Relaxed structures from a DFT study of these cases:
- an inhibitor layer of benzenethiol (bound by PhSH + NH2* → C6H5S* + NH3) on amorphous Si3N4 with 4.3 NH2 and 4.3 NH per nm²
- a full inhibitor layer of benzenethiol (bound by PhSH + NH2* → C6H5S* + NH3) on amorphous Si3N4 with 4.3 NH2 and 4.3 NH per nm²

They can include metastable forms and reference structures, such as a clean host or a free molecule. Learned potentials proposed many of the starting structures, and made any amorphous part.

A slab (H28N46Si31), relaxed in r2SCAN+rVV10 with the first 39 atoms held:
105
Lattice="10.7284 0 0 0.5929 10.8538 0 0 0 30" pbc="T T F"
H 2.188 4.547 6
H 5.754 2.33 6.18
H 10.494 4.261 6.169
H 3.997 7.335 6.398
H 6.981 8.052 6.417
H 3.483 2.948 6.589
H 6.258 10.457 6.727
H 5.228 4.859 6.786
Si 1.007 4.577 6.898
H 1.956 8.568 7.009
H 10.335 1.802 7.178
N 3.734 6.919 7.282
Si 5.192 1.868 7.478
N 3.711 2.662 7.536
N 8.811 6.255 7.483
H 2.967 10.382 7.474
N 5.474 0.144 7.553
H 8.732 0.884 7.606
H 11.187 8.916 7.608
N 0.959 6.191 7.706
Si 7.428 7.49 7.714
N 8.138 0.096 7.828
Si 4.791 5.75 7.882
Si 2.231 7.385 7.867
N 10.335 8.554 8.019
N 1.193 3.546 8.275
Si 10.277 6.88 8.401
N 3.258 10.443 8.433
Si 10.619 2.415 8.501
N 6.178 6.616 8.522
Si 6.697 0.455 8.707
N 6.376 2.136 8.839
Si 2.889 3.427 8.774
Si 9.291 9.658 8.783
Si 8.696 4.95 8.914
N 7.897 8.588 8.904
N 9.094 3.269 8.985
N 3.942 4.813 9.137
N 2.371 7.853 9.543
Si 2.26 0.795 9.616
N 0.538 1.136 9.56
Si 3.485 9.261 9.629
Si 7.496 3.029 9.837
N 9.803 5.961 9.787
N 7.274 4.74 9.892
N 3.076 2.261 9.997
N 4.979 8.626 9.999
Si 6.638 8.917 10.039
Si 6.423 6.199 10.215
N 7.101 10.53 10.344
N 9.644 10.518 10.316
Si 3.916 5.098 10.823
N 3.425 10.559 10.807
Si 10.523 0.267 10.897
Si 1.962 7.069 11.102
N 7.038 7.588 11.097
N 5.012 6.284 11.248
N 2.29 5.347 11.268
Si 10.04 5.743 11.449
N 7.788 2.459 11.457
Si 8.423 10.338 11.511
Si 3.651 2.448 11.622
N 4.63 3.793 11.597
Si 4.699 7.944 11.614
N 0.963 9.684 11.614
N 10.53 4.113 11.826
N 11.109 7.056 11.761
N 3.033 7.994 12.141
N 4.741 1.269 12.239
N 10.479 1.356 12.267
Si 9.436 2.775 12.271
Si 4.379 10.706 12.261
Si 1.467 4.261 12.397
Si 10.636 8.577 12.425
N 8.957 8.863 12.377
Si 6.448 1.776 12.54
H 5.08 4.023 12.477
N 8.731 6.024 12.514
Si 7.918 7.507 12.541
N 2.222 2.693 12.583
N 5.264 9.277 12.584
Si 2.145 9.367 12.839
N 7.384 0.391 12.899
Si 1.268 1.394 13.225
H 8.579 5.318 13.227
N 2.946 10.83 13.316
H 5.761 9.119 13.454
H 7.842 10.669 13.717
N 6.195 2.865 13.833
N 9.009 3.203 13.905
N 0.859 8.813 13.878
N 1.6 4.967 13.961
N 7.028 7.629 14.032
H 1.24 5.901 14.092
H 6.919 3.47 14.186
H 6.37 6.884 14.23
H 8.575 2.445 14.42
H 5.376 2.789 14.413
H 9.852 3.453 14.414
H 0.97 8.142 14.623
H 1.386 4.37 14.747
N 0.773 1.802 14.835
H 7.616 7.757 14.845
H 10.683 1.286 15.134
H 1.505 1.627 15.514

A slab (C18H37N43S3Si31), relaxed in r2SCAN+rVV10 with the first 39 atoms held:
132
Lattice="10.7284 0 0 0.5929 10.8538 0 0 0 30" pbc="T T F"
H 2.188 4.547 6
H 5.754 2.33 6.18
H 10.494 4.261 6.169
H 3.997 7.335 6.398
H 6.981 8.052 6.417
H 3.483 2.948 6.589
H 6.258 10.457 6.727
H 5.228 4.859 6.786
Si 1.007 4.577 6.898
H 1.956 8.568 7.009
H 10.335 1.802 7.178
N 3.734 6.919 7.282
Si 5.192 1.868 7.478
N 3.711 2.662 7.536
N 8.811 6.255 7.483
H 2.967 10.382 7.474
N 5.474 0.144 7.553
H 8.732 0.884 7.606
H 11.187 8.916 7.608
N 0.959 6.191 7.706
Si 7.428 7.49 7.714
N 8.138 0.096 7.828
Si 4.791 5.75 7.882
Si 2.231 7.385 7.867
N 10.335 8.554 8.019
N 1.193 3.546 8.275
Si 10.277 6.88 8.401
N 3.258 10.443 8.433
Si 10.619 2.415 8.501
N 6.178 6.616 8.522
Si 6.697 0.455 8.707
N 6.376 2.136 8.839
Si 2.889 3.427 8.774
Si 9.291 9.658 8.783
Si 8.696 4.95 8.914
N 7.897 8.588 8.904
N 9.094 3.269 8.985
N 3.942 4.813 9.137
N 2.371 7.853 9.543
N 0.543 1.136 9.542
Si 2.261 0.8 9.611
Si 3.481 9.261 9.632
Si 7.491 3.032 9.844
N 9.798 5.959 9.778
N 7.272 4.742 9.891
N 3.067 2.275 10.012
N 4.982 8.644 10.027
Si 6.641 8.921 10.038
Si 6.425 6.201 10.215
N 7.104 10.533 10.341
N 9.643 10.537 10.307
Si 3.929 5.087 10.828
N 3.413 10.561 10.8
Si 10.523 0.287 10.887
Si 1.971 7.067 11.104
N 7.039 7.592 11.092
N 5.01 6.285 11.231
N 2.313 5.34 11.308
Si 10.047 5.763 11.437
N 7.754 2.479 11.483
Si 8.429 10.344 11.505
Si 3.633 2.451 11.645
Si 4.704 7.938 11.628
N 0.963 9.709 11.614
N 4.631 3.798 11.667
N 11.106 7.083 11.7
N 10.535 4.13 11.801
N 3.038 7.992 12.141
N 4.734 1.252 12.181
N 10.479 1.391 12.229
Si 4.369 10.696 12.24
Si 9.433 2.792 12.3
N 8.966 8.868 12.344
Si 1.441 4.243 12.386
Si 10.645 8.583 12.409
Si 6.43 1.742 12.529
N 8.746 6.04 12.509
Si 7.93 7.515 12.527
N 2.209 2.698 12.626
H 4.864 4.112 12.607
N 5.278 9.274 12.609
Si 2.137 9.358 12.835
N 7.372 0.377 12.899
H 8.572 5.33 13.21
Si 1.244 1.36 13.256
N 2.95 10.816 13.308
H 5.442 9.166 13.606
H 7.827 10.654 13.718
N 9.11 3.229 13.913
N 0.873 8.764 13.865
S 1.123 5.166 14.328
S 6.059 2.887 14.374
H 8.234 3.076 14.393
H 9.735 3.87 14.387
S 6.834 7.49 14.392
H 0.996 7.961 14.471
H 3.347 6.939 14.809
N 0.75 1.503 14.885
H 3.711 1.324 15.02
H 10.546 1.873 15.029
C 2.574 5.007 15.349
H 0.893 0.66 15.422
C 5.815 1.457 15.414
H 9.245 8.773 15.387
C 4.55 0.889 15.543
C 3.459 6.08 15.462
C 8.121 6.942 15.496
H 7.214 5.02 15.797
C 9.176 7.789 15.835
H 7.882 1.355 16.003
H 2.042 3.055 16.05
C 6.897 0.914 16.111
C 8.036 5.672 16.067
C 2.729 3.885 16.163
C 4.968 10.619 16.344
C 4.473 6.037 16.411
H 3.982 10.171 16.419
H 5.152 6.877 16.503
C 10.148 7.354 16.728
C 7.302 10.656 16.924
C 9.007 5.253 16.969
H 10.978 8.009 16.972
C 6.043 10.075 17.036
C 3.758 3.848 17.096
C 4.624 4.926 17.233
C 10.067 6.089 17.298
H 8.938 4.262 17.405
H 8.144 10.236 17.461
H 3.88 2.97 17.721
H 5.906 9.2 17.659
H 5.418 4.902 17.971
H 10.835 5.752 17.985
